Relaxed structures from a DFT study of one triplet O2 molecule in hydrogenated amorphous silicon nitride (SiN:H) with 20% H (modelled as Si44N62H26)

They can include metastable forms, forms that only their symmetry keeps from distorting, and reference structures, such as a clean host or a free molecule. Many lattices were held, and may come from another functional. Learned potentials proposed many of the starting structures, and made any amorphous part.

A cell of the film with one added O2 (26 H, 62 N, 2 O and 44 Si atoms, net moment 2 μB), relaxed in r2SCAN+rVV10:
134
Lattice="11.0568 -0.1076 -0.2274 -0.1073 10.9765 0.3192 -0.229 0.3193 11.3428" pbc="T T T"
Si 3.028 9.101 0.359
H 2.935 6.751 0.49
N 1.809 1.232 0.559
N 5.543 1.522 0.77
N 3.567 7.495 0.804
N 4.352 10.07 0.798
N 8.618 0.91 1.035
Si 4.718 3.005 0.981
N 6.073 4.116 1.022
N 8.861 4.02 1.06
H 1.268 4.474 1.228
Si 0.715 10.862 1.217
N 0.753 3.617 1.434
N 1.787 9.529 1.488
Si 6.963 0.973 1.588
Si 1.906 2.377 1.811
H 10.116 8.829 1.837
Si 10.329 3.938 1.941
N 3.397 3.211 2.045
N 10.965 0.166 2.145
Si 7.44 3.733 2.075
N 10.728 8.063 2.102
H 6.578 6.456 2.3
N 6.565 10.353 2.343
H 5.071 5.249 2.371
Si 9.54 1.067 2.52
Si 3.847 7.181 2.527
H 7.311 9.701 2.548
Si 4.908 10.005 2.468
N 7.057 2.151 2.844
N 10.642 5.384 2.776
Si 1.271 8.605 2.816
N 4.274 5.575 2.928
N 9.919 2.701 3.089
N 2.27 7.266 3.127
N 4.459 0.239 3.237
Si 10.13 6.956 3.199
N 4.876 8.421 3.22
N 1.954 1.515 3.319
Si 3.441 4.191 3.495
N 7.838 4.604 3.513
Si 7.226 6.189 3.598
N 8.541 7.315 3.671
Si 0.931 0.217 3.776
N 8.766 0.385 3.94
Si 3.487 1.397 4.054
H 2.249 7.045 4.118
Si 9.11 3.619 4.337
N 1.263 9.526 4.29
H 5.026 11.026 4.323
Si 7.388 1.435 4.429
N 1.943 4.52 4.372
N 4.233 2.994 4.521
Si 0.446 5.361 4.498
Si 5.625 8.252 4.833
N 6.118 6.605 4.925
N 0.23 7.044 4.88
H 1.873 3.733 5.024
N 10.288 4.484 5.258
Si 8.527 7.981 5.271
N 0.305 0.468 5.402
N 8.179 2.628 5.361
N 7.126 9.007 5.385
N 6.153 0.624 5.54
N 9.898 8.982 5.497
Si 9.635 10.691 5.546
N 3.134 0.649 5.567
Si 0.503 8.602 5.623
H 3.597 8.951 5.769
N 4.577 8.839 6.042
Si 4.708 3.713 6.059
H 3.8 4.861 6.124
N 8.395 6.523 6.25
Si 4.57 0.891 6.521
N 6.284 4.359 6.451
Si 6.72 6.062 6.492
Si 9.644 5.39 6.589
Si 7.022 10.277 6.551
Si 1.596 10.989 6.71
Si 7.582 3.291 6.819
N 8.62 10.859 6.914
N 1.434 9.176 7.087
N 4.451 2.461 7.247
O 1.228 3.489 7.326
H 0.802 5.833 7.538
N 8.767 4.281 7.554
N -0.137 6.183 7.697
Si 4.74 9.188 7.745
N 7.364 1.941 7.831
H 3.901 5.524 7.847
N 1.65 0.762 7.926
Si 8.8 0.941 7.918
H 10.058 1.712 7.876
N 6.208 6.79 8.024
N 6.419 9.709 8.049
N 4.037 10.716 8.062
H 9.349 3.762 8.207
H 0.742 0.96 8.338
O 0.728 3.458 8.446
N 3.7 8.028 8.525
Si 4.565 6.549 8.648
H 9.191 8.339 8.581
Si 2.01 8.56 8.739
Si 4.128 2.866 8.916
H 3.073 3.871 9.013
N 9.044 7.423 9.012
Si 10.51 6.524 9.074
Si 2.834 11.185 9.202
Si 6.816 2.248 9.421
Si 7.386 7.117 9.381
N 5.616 3.468 9.584
N 0.899 7.542 9.65
Si 6.978 10.197 9.664
N 3.625 1.441 9.84
N 8.545 11.112 9.774
N 6.235 0.61 9.99
N 2.342 9.767 10.043
N 8.216 2.87 10.201
N 10.158 5.197 10.156
N 7.39 5.617 10.279
N 4.664 6.013 10.269
N 6.862 8.576 10.303
H -0.095 4.723 10.622
Si 5.875 4.88 10.641
H 0.859 7.935 10.593
H 10.389 1.72 10.746
Si 8.648 4.518 10.695
Si 8.959 1.394 10.755
Si 4.803 0.751 10.924
H 2.025 1.725 10.999
H 4.437 6.727 10.975
H 3.761 3.626 11.088
H 6.955 8.442 11.311
H 10.612 10.604 11.291

A cell of the film with one added O2 (26 H, 62 N, 2 O and 44 Si atoms, net moment 2 μB), relaxed in r2SCAN+rVV10:
134
Lattice="11.0568 -0.1076 -0.2274 -0.1073 10.9765 0.3192 -0.229 0.3193 11.3428" pbc="T T T"
Si 3.014 9.14 0.359
H 2.983 6.769 0.484
N 1.814 1.297 0.589
N 5.54 1.562 0.776
N 3.567 7.542 0.816
N 4.333 10.112 0.812
N 8.625 0.951 1.049
Si 4.72 3.048 0.992
N 6.078 4.154 1.029
N 8.87 4.055 1.07
H 1.285 4.554 1.313
Si 0.714 10.944 1.27
N 0.771 3.684 1.459
N 1.76 9.581 1.476
Si 6.964 1.014 1.591
Si 1.916 2.441 1.837
H 10.113 8.874 1.845
Si 10.333 3.982 1.955
N 3.41 3.26 2.067
Si 7.445 3.771 2.082
N 10.726 8.109 2.11
N 10.971 0.221 2.192
H 6.585 6.498 2.301
N 6.565 10.393 2.341
H 5.074 5.3 2.385
Si 9.538 1.109 2.539
Si 3.848 7.23 2.538
H 7.31 9.734 2.529
Si 4.908 10.047 2.474
N 10.648 5.429 2.785
Si 1.267 8.658 2.817
N 7.059 2.189 2.851
N 4.276 5.626 2.943
N 9.92 2.742 3.097
N 2.269 7.321 3.131
N 4.464 0.284 3.242
Si 10.137 7 3.207
N 4.881 8.466 3.229
N 1.961 1.57 3.342
Si 3.452 4.239 3.516
N 7.844 4.647 3.517
Si 7.236 6.234 3.598
N 8.547 7.366 3.667
Si 0.941 0.271 3.809
H 5.129 0.083 4.014
N 8.769 0.425 3.959
Si 3.498 1.444 4.062
H 2.243 7.105 4.123
Si 9.11 3.654 4.343
N 1.268 9.573 4.297
Si 7.386 1.473 4.437
N 1.952 4.568 4.39
N 4.243 3.039 4.534
Si 0.449 5.401 4.509
Si 5.64 8.298 4.838
N 6.135 6.651 4.928
N 0.23 7.085 4.891
H 1.877 3.78 5.042
N 10.301 4.499 5.258
Si 8.542 8.019 5.272
N 0.315 0.507 5.431
N 8.172 2.67 5.366
N 7.143 9.048 5.399
N 6.155 0.662 5.545
N 9.909 9.024 5.526
N 3.146 0.683 5.568
Si 0.518 8.645 5.632
Si 9.642 10.735 5.569
H 3.612 8.999 5.77
N 4.593 8.89 6.042
Si 4.707 3.753 6.074
H 3.79 4.895 6.145
N 8.424 6.548 6.236
N 6.281 4.405 6.449
Si 4.574 0.931 6.529
Si 6.743 6.099 6.488
Si 9.658 5.394 6.59
Si 7.032 10.323 6.56
Si 1.614 11.034 6.727
Si 7.569 3.333 6.821
N 8.623 10.918 6.932
N 1.466 9.203 7.093
N 4.453 2.497 7.254
H 0.839 5.672 7.532
N 8.757 4.311 7.558
N -0.074 6.088 7.693
Si 4.756 9.237 7.744
N 7.341 1.991 7.833
N 1.677 0.853 7.921
Si 8.789 1.013 7.929
H 10.049 1.794 7.893
H 3.951 5.543 7.863
N 6.248 6.822 8.024
N 6.425 9.757 8.056
N 4.032 10.753 8.065
H 9.339 3.786 8.205
H 0.779 1.128 8.307
H 9.214 8.111 8.286
N 3.748 8.058 8.519
Si 4.607 6.582 8.652
Si 2.057 8.545 8.73
Si 2.934 0.238 8.889
Si 4.086 2.9 8.916
N 9.095 7.312 8.913
H 2.971 3.86 8.961
O 10.639 9.814 8.966
Si 10.589 6.444 9.062
Si 6.781 2.28 9.425
Si 7.437 7.121 9.362
N 8.606 0.246 9.473
N 5.577 3.51 9.587
N 1.037 7.397 9.614
Si 6.986 10.243 9.67
N 3.602 1.475 9.856
N 6.2 0.636 9.99
O 10.393 9.291 10.05
N 2.352 9.774 10.031
N 8.161 2.918 10.224
N 10.188 5.165 10.175
N 7.401 5.648 10.292
N 4.684 6.063 10.278
N 6.97 8.604 10.285
Si 5.881 4.915 10.648
H 1.074 7.696 10.59
H 10.366 1.847 10.722
Si 8.648 4.541 10.705
H -0.085 4.706 10.73
Si 8.947 1.466 10.765
Si 4.785 0.789 10.936
H 2.029 1.775 11.026
H 4.489 6.795 10.974
H 3.748 3.67 11.106
H 7.108 8.467 11.289
H 10.528 10.789 11.404

A cell of the film with one added O2 (26 H, 62 N, 2 O and 44 Si atoms, net moment 2 μB), relaxed in r2SCAN+rVV10:
134
Lattice="11.0568 -0.1076 -0.2274 -0.1073 10.9765 0.3192 -0.229 0.3193 11.3428" pbc="T T T"
Si 3.018 9.069 0.371
H 2.919 6.721 0.505
N 1.8 1.192 0.575
N 5.529 1.489 0.787
N 3.556 7.461 0.817
N 4.342 10.036 0.81
Si 4.705 2.972 0.996
N 6.063 4.081 1.04
N 8.603 0.875 1.054
N 8.85 3.983 1.083
Si 0.702 10.823 1.23
H 1.264 4.448 1.282
N 0.744 3.584 1.448
N 1.776 9.492 1.502
Si 6.948 0.937 1.606
Si 1.896 2.34 1.825
H 10.105 8.784 1.862
Si 10.319 3.897 1.962
N 3.383 3.177 2.059
Si 7.429 3.695 2.096
N 10.719 8.018 2.119
N 10.951 0.122 2.16
H 6.573 6.414 2.32
H 5.063 5.211 2.391
N 6.554 10.315 2.357
Si 9.528 1.026 2.537
Si 3.837 7.143 2.54
Si 4.899 9.966 2.481
H 7.302 9.663 2.555
N 10.637 5.339 2.802
Si 1.263 8.564 2.828
N 7.045 2.112 2.864
N 4.264 5.538 2.945
N 9.911 2.659 3.107
N 2.26 7.224 3.138
N 4.451 0.2 3.249
Si 10.126 6.912 3.221
N 4.867 8.382 3.235
N 1.946 1.471 3.329
Si 3.432 4.152 3.513
N 7.833 4.563 3.536
Si 7.222 6.148 3.618
N 8.536 7.273 3.69
Si 0.921 0.175 3.788
N 8.756 0.343 3.957
Si 3.479 1.358 4.064
H 2.237 7.001 4.128
N 1.255 9.485 4.303
H 5.018 10.987 4.335
Si 7.379 1.394 4.447
Si 9.107 3.576 4.36
N 1.938 4.479 4.4
N 4.229 2.954 4.531
Si 0.439 5.317 4.526
Si 5.618 8.212 4.85
N 6.113 6.565 4.942
N 0.224 7.001 4.903
H 1.876 3.7 5.064
N 10.289 4.433 5.288
Si 8.522 7.936 5.291
N 0.297 0.428 5.413
N 8.172 2.586 5.381
N 7.121 8.963 5.405
N 9.892 8.942 5.515
N 3.129 0.61 5.578
N 6.147 0.582 5.554
Si 0.498 8.563 5.639
Si 9.627 10.65 5.562
H 3.591 8.915 5.785
Si 4.705 3.672 6.069
H 3.795 4.819 6.14
N 4.57 8.8 6.059
N 8.394 6.477 6.27
Si 4.566 0.851 6.531
N 6.279 4.32 6.466
Si 6.716 6.023 6.51
Si 9.64 5.338 6.617
Si 7.015 10.235 6.568
Si 1.59 10.955 6.719
Si 7.573 3.25 6.838
N 8.613 10.816 6.932
N 1.426 9.144 7.102
N 4.452 2.42 7.254
N 8.754 4.238 7.581
H 0.794 5.753 7.59
N -0.14 6.123 7.734
N 7.355 1.9 7.849
H 3.892 5.5 7.848
Si 4.732 9.154 7.763
N 1.642 0.74 7.929
Si 8.792 0.901 7.934
H 10.048 1.667 7.877
N 6.2 6.755 8.04
O 0.87 3.46 8.054
N 6.411 9.673 8.067
N 4.029 10.681 8.075
H 9.328 3.71 8.234
H 0.728 0.899 8.344
N 3.691 7.996 8.545
H 9.167 8.301 8.556
Si 4.556 6.516 8.661
Si 2.001 8.532 8.754
Si 4.13 2.832 8.919
H 3.093 3.855 8.988
N 9.029 7.396 9.012
Si 10.496 6.502 9.098
Si 2.825 11.159 9.211
O 0.716 3.219 9.25
Si 6.814 2.212 9.44
Si 7.373 7.085 9.396
N 5.614 3.433 9.599
N 0.882 7.524 9.668
Si 6.969 10.163 9.684
N 3.619 1.414 9.847
N 8.537 11.078 9.793
N 6.227 0.577 10.011
N 2.33 9.743 10.055
N 8.215 2.839 10.217
N 10.139 5.201 10.206
N 7.377 5.587 10.299
N 4.65 5.975 10.28
N 6.85 8.542 10.321
H 0.832 7.934 10.604
Si 8.636 4.492 10.719
H -0.109 4.758 10.719
Si 5.864 4.846 10.657
Si 8.949 1.359 10.776
H 10.379 1.676 10.789
Si 4.79 0.721 10.938
H 1.95 1.723 10.996
H 4.418 6.688 10.986
H 3.751 3.595 11.101
H 6.937 8.405 11.33
H 10.607 10.562 11.3

A cell of the film with one added O2 (26 H, 62 N, 2 O and 44 Si atoms, net moment 2 μB), relaxed in r2SCAN+rVV10:
134
Lattice="10.9457 0.0126 0.1342 0.0137 10.8447 -0.291 0.1327 -0.2902 11.6509" pbc="T T T"
N 7.639 4.155 0
Si 2.061 7.409 -0.019
N 9.903 9.196 0.024
Si 4.759 0.758 0.097
N 3.562 6.456 0.217
N 4.496 4.019 0.281
N 9.455 6.434 0.367
N 6.519 6.558 0.414
H 1.931 2.772 0.546
N 0.953 3.106 0.491
Si 6.131 3.34 0.568
Si 7.952 5.653 0.823
H 7.991 -0.008 0.978
Si 0.071 1.705 1.035
Si 10.168 7.869 1.121
N 5.043 8.712 1.217
N 1.177 0.357 1.284
N 0.971 7.541 1.309
Si 3.816 5.244 1.42
H 1.754 4.231 1.628
N 4.659 0.593 1.808
Si 5.868 7.333 1.82
H 3.208 2.644 1.98
N 2.41 4.774 2.223
Si 4.437 9.923 2.309
H 9.069 2.122 2.413
N 5.846 3.208 2.352
H 9.424 8.004 2.367
H 7.488 8.792 2.405
N 7.745 5.292 2.514
N 5.036 5.91 2.525
Si 4.423 2.144 2.594
N 10.072 2.067 2.605
N 2.8 9.515 2.626
Si 1.505 10.655 2.574
Si 1.625 8.184 2.797
N 6.949 8.101 2.939
H 8.581 4.982 3.008
N 0.424 9.396 3.083
Si 6.207 4.749 3.152
H 0.193 5.093 3.548
Si 1.678 5.153 3.701
N 1.261 1.195 3.845
N 2.056 6.895 3.892
N 5.212 10.115 3.862
Si 10.478 1.476 4.186
N 3.978 1.834 4.236
H 9.446 7.47 4.272
Si 6.252 8.829 4.334
N 9.314 0.156 4.449
H 4.777 7.056 4.536
Si 10.361 9.626 4.522
H 2.365 7.245 4.798
Si 2.349 2.129 4.875
N 2.053 3.892 4.908
N 6.237 4.681 4.904
Si 5.158 0.815 4.982
N 6.716 1.552 4.997
N 9.655 8.161 4.989
N 5.528 7.456 5.112
N 7.334 9.541 5.438
Si 7.927 0.337 5.511
H 8.851 4.31 5.481
Si 6.758 3.191 5.704
H 1.481 4.05 5.746
N 10.664 2.048 5.833
N 0.269 10.089 5.788
N 8.412 3.486 5.87
Si 6.35 6.182 5.931
H 3.048 9.651 5.939
Si 8.425 8.344 6.161
O 0.769 6.992 6.413
N 2.122 1.323 6.48
N 7.914 6.741 6.543
H 0.316 9.377 6.506
N 4.725 0.79 6.616
Si 0.482 0.809 6.697
Si 9.348 2.442 6.819
H 5.253 8.862 6.844
Si 3.223 0.082 6.952
N 8.434 0.934 7.059
H 9.934 5.227 7.057
N 6.073 3.179 7.332
H 3.03 6.274 7.307
O 0.936 7.792 7.338
N 5.613 5.92 7.446
N 8.937 9.061 7.614
Si 8.873 5.906 7.837
N 5.184 8.712 7.847
Si 5.249 1.806 7.934
H 9.871 3.066 8.024
H 1.052 5.203 8.105
Si 9.008 -0.136 8.336
Si 6.252 4.619 8.341
N 3.169 6.556 8.282
N 10.601 0.539 8.396
Si 4.801 7.144 8.4
H 8.535 8.578 8.421
H 7.771 2.401 8.511
N 3.335 -0.137 8.657
N 6.075 0.582 8.81
N 7.916 4.842 8.807
Si 5.003 10.121 8.792
H 10.23 7.574 8.883
N 4.097 2.419 9.119
Si 1.983 5.677 9.147
N 9.684 6.75 9.117
H 1.525 9.573 9.206
N 8.011 2.318 9.492
Si 2.942 1.257 9.602
N 1.357 1.927 9.604
N 8.362 10.551 9.727
Si 0.229 0.679 9.843
N 5.343 4.72 9.773
N 1.069 10.077 9.964
Si 7.154 0.972 10.074
Si 8.586 3.771 10.087
N 2.41 4.298 10.111
N 5.161 7.362 10.059
Si 4.045 3.729 10.225
N 10.351 4.175 10.257
N 1.101 6.561 10.37
Si 0.975 3.359 10.48
Si 10.403 5.938 10.485
N 5.27 9.929 10.502
Si 5.319 5.968 10.971
H 10.848 8.969 11.035
N 3.271 0.75 11.216
Si 4.636 8.528 11.205
N 2.908 8.688 11.298
Si 2.17 10.254 11.286
Si 9.156 10.347 11.281
N 10.213 0.914 11.442
N 6.236 1.512 11.451

A cell of the film with one added O2 (26 H, 62 N, 2 O and 44 Si atoms, net moment 2 μB), relaxed in r2SCAN+rVV10:
134
Lattice="10.9457 0.0126 0.1342 0.0137 10.8447 -0.291 0.1327 -0.2902 11.6509" pbc="T T T"
N 7.646 4.161 0.009
Si 2.076 7.418 -0.017
N 9.92 9.196 0.031
Si 4.762 0.771 0.115
N 3.585 6.468 0.203
N 4.488 4.013 0.282
N 9.455 6.436 0.359
N 6.528 6.56 0.436
H 1.958 2.755 0.508
N 0.983 3.102 0.46
Si 6.129 3.349 0.578
Si 7.96 5.655 0.835
H 8.022 0.003 0.995
Si 0.1 1.702 1.03
Si 10.178 7.862 1.123
N 5.061 8.723 1.231
N 1.191 0.34 1.285
N 0.982 7.525 1.307
Si 3.823 5.256 1.411
H 1.769 4.245 1.542
N 4.636 0.598 1.827
Si 5.873 7.337 1.839
H 3.189 2.667 2.007
N 2.387 4.81 2.162
Si 4.429 9.919 2.327
H 9.109 2.185 2.407
N 5.835 3.219 2.363
H 9.422 7.982 2.363
H 7.5 8.784 2.438
N 7.746 5.293 2.525
N 5.031 5.915 2.535
N 10.103 2.048 2.608
Si 4.408 2.156 2.606
N 2.798 9.462 2.641
Si 1.493 10.588 2.562
Si 1.609 8.133 2.816
H 8.58 5.017 3.042
N 6.949 8.098 2.966
N 0.407 9.343 3.08
Si 6.205 4.757 3.167
H 0.081 5.089 3.359
Si 1.555 5.108 3.599
N 1.244 1.089 3.857
N 1.937 6.829 3.928
N 5.206 10.123 3.881
Si 10.478 1.423 4.184
N 3.965 1.848 4.251
H 9.42 7.457 4.289
Si 6.242 8.829 4.353
N 9.319 0.108 4.466
Si 10.377 9.58 4.544
H 4.717 7.086 4.624
N 1.794 3.765 4.721
Si 2.305 2.068 4.839
N 6.254 4.685 4.924
H 2.049 7.143 4.892
Si 5.16 0.832 4.992
N 6.727 1.554 5.005
N 9.675 8.117 5.022
N 5.52 7.462 5.14
Si 7.93 0.32 5.523
H 1.126 3.873 5.492
H 8.878 4.311 5.514
N 7.335 9.527 5.453
Si 6.786 3.195 5.717
N 10.665 1.979 5.838
N 0.313 10.005 5.818
N 8.444 3.465 5.864
Si 6.35 6.191 5.954
H 3.112 9.639 5.961
O 3.528 4.994 6.163
Si 8.432 8.333 6.176
N 2.122 1.286 6.466
N 7.923 6.73 6.549
H 0.251 9.296 6.544
N 4.741 0.821 6.63
Si 0.494 0.747 6.703
Si 9.365 2.412 6.823
H 5.396 8.914 6.867
Si 3.252 0.082 6.962
O 3.335 4.151 7.035
H 9.959 5.236 7.034
N 8.435 0.919 7.071
N 6.106 3.202 7.352
H 2.8 6.919 7.408
N 5.641 5.961 7.492
N 8.945 9.056 7.625
Si 8.901 5.906 7.83
N 5.255 8.755 7.859
Si 5.272 1.828 7.951
H 9.893 3.053 8.018
H 1.074 5.397 8.034
Si 9.006 -0.144 8.354
N 10.606 0.522 8.399
Si 6.28 4.646 8.364
N 3.137 6.815 8.367
Si 4.832 7.204 8.418
H 8.586 8.553 8.44
H 7.788 2.409 8.528
N 3.363 -0.128 8.668
N 6.1 0.606 8.824
N 7.948 4.855 8.821
H 10.322 7.542 8.827
Si 5.033 10.148 8.808
N 4.128 2.421 9.149
Si 1.999 5.77 9.126
N 9.728 6.76 9.093
H 1.557 9.575 9.203
N 8.036 2.323 9.508
Si 2.963 1.263 9.609
N 1.377 1.934 9.584
N 8.37 10.554 9.744
Si 0.252 0.68 9.838
N 5.356 4.742 9.784
N 2.421 4.341 10.039
N 1.093 10.078 9.958
Si 7.171 0.983 10.096
Si 8.606 3.779 10.099
N 5.221 7.392 10.073
Si 4.053 3.754 10.219
N 10.371 4.185 10.248
Si 0.997 3.377 10.446
N 1.099 6.579 10.385
Si 10.415 5.948 10.484
N 5.283 9.95 10.52
Si 5.343 5.995 10.976
H 10.86 8.959 11.035
N 3.276 0.76 11.226
Si 4.659 8.542 11.218
N 2.93 8.694 11.31
Si 2.188 10.254 11.284
Si 9.177 10.35 11.291
N 10.239 0.913 11.439
N 6.249 1.516 11.475

A cell of the film with one added O2 (26 H, 62 N, 2 O and 44 Si atoms, net moment 2 μB), relaxed in r2SCAN+rVV10:
134
Lattice="10.9457 0.0126 0.1342 0.0137 10.8447 -0.291 0.1327 -0.2902 11.6509" pbc="T T T"
Si 2.027 7.453 -0.022
N 9.885 9.239 -0.036
Si 4.734 0.784 0.084
N 4.476 4.061 0.232
N 3.533 6.497 0.189
N 9.412 6.484 0.349
N 6.487 6.607 0.365
H 1.927 2.833 0.52
N 0.947 3.164 0.471
Si 6.097 3.377 0.542
Si 7.905 5.686 0.766
H 8.01 0.04 1.016
Si 0.076 1.759 1.041
Si 10.123 7.935 1.088
N 5.019 8.742 1.189
N 1.171 0.397 1.302
N 0.928 7.584 1.304
Si 3.838 5.286 1.377
H 1.807 4.281 1.61
N 4.625 0.603 1.791
Si 5.855 7.375 1.782
H 3.161 2.63 1.95
N 2.49 4.777 2.214
N 5.782 3.233 2.325
H 9.386 8.19 2.31
Si 4.412 9.934 2.295
H 9.064 2.077 2.425
N 7.683 5.22 2.426
H 7.549 8.754 2.389
N 5.026 5.964 2.497
N 10.068 2.102 2.619
Si 4.38 2.154 2.572
N 2.779 9.507 2.635
Si 1.5 10.677 2.592
H 8.448 4.62 2.736
Si 1.562 8.192 2.812
N 6.949 8.102 2.904
Si 6.155 4.769 3.124
N 0.414 9.436 3.134
H 0.329 4.743 3.3
O 9.596 6.281 3.595
Si 1.697 5.089 3.665
N 5.214 10.13 3.833
N 1.263 1.224 3.868
N 1.85 6.864 3.939
Si 10.488 1.527 4.207
N 3.969 1.839 4.22
Si 6.265 8.85 4.295
N 9.329 0.205 4.485
H 4.756 7.11 4.53
O 9.685 5.614 4.626
Si 10.386 9.713 4.592
Si 2.365 2.157 4.893
N 2.132 3.918 4.936
N 6.226 4.707 4.877
H 2.162 7.193 4.854
Si 5.154 0.826 4.96
N 6.706 1.577 4.976
N 5.526 7.495 5.087
N 9.637 8.287 5.082
H 10.323 7.556 5.258
H 8.83 4.242 5.388
N 7.338 9.577 5.402
Si 7.918 0.379 5.513
Si 6.734 3.215 5.691
H 1.612 4.114 5.799
N 0.374 10.122 5.848
N 10.663 2.095 5.858
N 8.377 3.5 5.903
Si 6.336 6.216 5.905
H 3.06 9.686 5.907
Si 8.379 8.408 6.203
N 2.137 1.38 6.499
N 4.726 0.808 6.598
N 7.88 6.797 6.56
H 0.195 9.462 6.6
Si 0.498 0.869 6.731
Si 9.33 2.47 6.837
H 5.282 8.928 6.815
Si 3.22 0.106 6.938
N 8.416 0.962 7.065
H 9.912 5.273 7.052
H 2.904 6.489 7.245
N 6.038 3.216 7.312
N 5.563 5.958 7.407
N 8.847 9.114 7.678
Si 8.847 5.95 7.825
N 5.193 8.764 7.814
Si 5.226 1.839 7.916
H 9.853 3.1 8.038
H 0.999 5.356 8.035
N 3.089 6.711 8.227
Si 6.217 4.667 8.306
Si 4.759 7.202 8.35
Si 8.972 -0.08 8.364
N 10.57 0.591 8.409
H 7.705 2.451 8.486
H 8.432 8.653 8.489
N 3.323 -0.107 8.644
N 6.057 0.624 8.801
N 7.881 4.89 8.785
Si 4.991 10.159 8.775
H 10.202 7.628 8.854
N 4.075 2.451 9.102
Si 1.941 5.774 9.098
N 9.668 6.796 9.095
H 1.524 9.637 9.2
N 7.977 2.36 9.458
Si 2.923 1.288 9.589
N 1.343 1.975 9.591
N 5.301 4.776 9.727
Si 0.214 0.732 9.85
N 8.323 -0.223 10.047
Si 8.558 3.813 10.047
N 2.378 4.368 10.033
N 5.106 7.407 10.015
N 1.058 10.132 9.958
Si 7.124 1.024 10.069
Si 4.01 3.781 10.177
N 10.325 4.224 10.232
N 1.068 6.614 10.362
Si 0.956 3.418 10.451
Si 10.373 5.988 10.471
N 5.247 9.961 10.485
Si 5.282 6.017 10.926
H 10.807 8.995 10.948
N 3.249 0.787 11.205
Si 4.6 8.564 11.181
N 2.877 8.73 11.3
Si 2.148 10.298 11.29
Si 9.146 10.406 11.29
N 6.208 1.543 11.447
N 10.211 0.968 11.454
N 7.737 3.899 11.599

A cell of the film with one added O2 (26 H, 62 N, 2 O and 44 Si atoms, net moment 2 μB), relaxed in r2SCAN+rVV10:
134
Lattice="10.9457 0.0126 0.1342 0.0137 10.8447 -0.291 0.1327 -0.2902 11.6509" pbc="T T T"
N 7.631 4.104 0.014
Si 2.076 7.353 0
N 9.998 9.095 -0.009
Si 4.769 0.706 0.124
N 3.568 6.394 0.23
N 4.466 3.945 0.284
N 9.454 6.373 0.376
N 6.516 6.5 0.431
H 1.953 2.761 0.54
N 0.968 3.07 0.467
H 7.951 10.473 0.502
Si 6.111 3.289 0.577
Si 7.951 5.595 0.839
Si 0.12 1.66 1.066
Si 10.2 7.794 1.124
N 5.067 8.662 1.238
N 1.21 0.303 1.33
N 0.993 7.455 1.337
Si 3.814 5.183 1.439
H 1.739 4.216 1.645
N 4.625 0.542 1.835
Si 5.872 7.272 1.844
H 3.152 2.583 2.043
O 7.69 1.349 2.266
N 2.402 4.74 2.251
Si 4.444 9.86 2.337
N 5.785 3.186 2.364
H 9.443 7.969 2.359
H 7.527 8.69 2.439
H 9.352 2.565 2.524
N 7.735 5.22 2.526
N 5.025 5.861 2.545
Si 4.389 2.096 2.624
Si 1.536 10.559 2.611
O 7.36 0.244 2.68
N 10.249 2.112 2.691
N 2.82 9.407 2.65
Si 1.632 8.086 2.837
N 6.959 8.022 2.97
H 8.554 5.152 3.124
N 0.446 9.309 3.118
Si 6.191 4.701 3.179
H 0.178 4.955 3.576
Si 1.659 5.061 3.74
N 1.319 1.06 3.926
N 5.212 10.054 3.895
N 1.981 6.806 3.984
Si 10.555 1.414 4.246
N 4.008 1.781 4.278
H 9.474 7.446 4.274
Si 6.261 8.771 4.355
N 9.398 0.096 4.516
Si 10.427 9.551 4.587
H 4.698 7.071 4.655
Si 2.384 2.044 4.926
N 2.059 3.8 4.938
N 6.255 4.628 4.931
H 2.034 7.169 4.937
Si 5.187 0.757 5.013
N 6.744 1.494 5.042
N 9.717 8.076 5.037
N 5.528 7.417 5.15
N 7.373 9.48 5.433
Si 7.968 0.279 5.531
H 8.877 4.268 5.539
Si 6.791 3.135 5.728
H 1.476 3.948 5.77
N 10.726 1.973 5.893
N 8.456 3.402 5.855
N 0.36 9.975 5.86
Si 6.341 6.131 5.953
H 3.11 9.573 5.969
Si 8.452 8.278 6.168
N 2.17 1.247 6.532
N 4.765 0.725 6.648
N 7.91 6.687 6.555
H 0.326 9.262 6.583
Si 0.536 0.722 6.749
Si 9.386 2.378 6.838
H 5.37 8.838 6.876
Si 3.271 0.002 6.985
H 9.944 5.19 7.043
N 8.466 0.877 7.079
H 2.945 6.447 7.282
N 6.098 3.134 7.354
N 5.598 5.871 7.468
N 8.978 8.999 7.612
Si 8.886 5.859 7.841
N 5.253 8.677 7.872
Si 5.279 1.756 7.959
H 9.873 3.022 8.047
H 1.04 5.282 8.049
Si 9.056 10.646 8.047
N 3.128 6.644 8.27
N 10.629 0.479 8.425
Si 6.259 4.577 8.36
Si 4.801 7.121 8.405
H 8.577 8.521 8.422
H 7.822 2.318 8.531
N 3.371 -0.205 8.69
N 6.103 0.538 8.842
N 7.927 4.804 8.82
H 10.294 7.501 8.846
Si 5.041 10.075 8.823
N 4.112 2.364 9.132
Si 1.98 5.691 9.118
N 9.715 6.706 9.106
H 1.578 9.546 9.228
N 8.027 2.271 9.522
Si 2.96 1.198 9.616
N 1.375 1.877 9.61
N 8.406 10.497 9.701
N 5.349 4.673 9.791
Si 0.247 0.631 9.876
N 2.411 4.279 10.045
N 1.109 10.04 9.985
Si 7.189 0.914 10.103
Si 8.589 3.73 10.102
N 5.149 7.313 10.071
Si 4.038 3.689 10.216
N 10.358 4.134 10.254
N 1.106 6.523 10.386
Si 0.989 3.325 10.456
Si 10.41 5.896 10.491
N 5.293 9.878 10.534
Si 5.319 5.923 10.984
H 10.971 8.885 11.048
N 3.286 0.703 11.235
Si 4.649 8.48 11.229
Si 9.206 10.212 11.235
N 2.921 8.637 11.332
Si 2.195 10.209 11.319
N 10.23 0.831 11.492
N 6.255 1.45 11.481
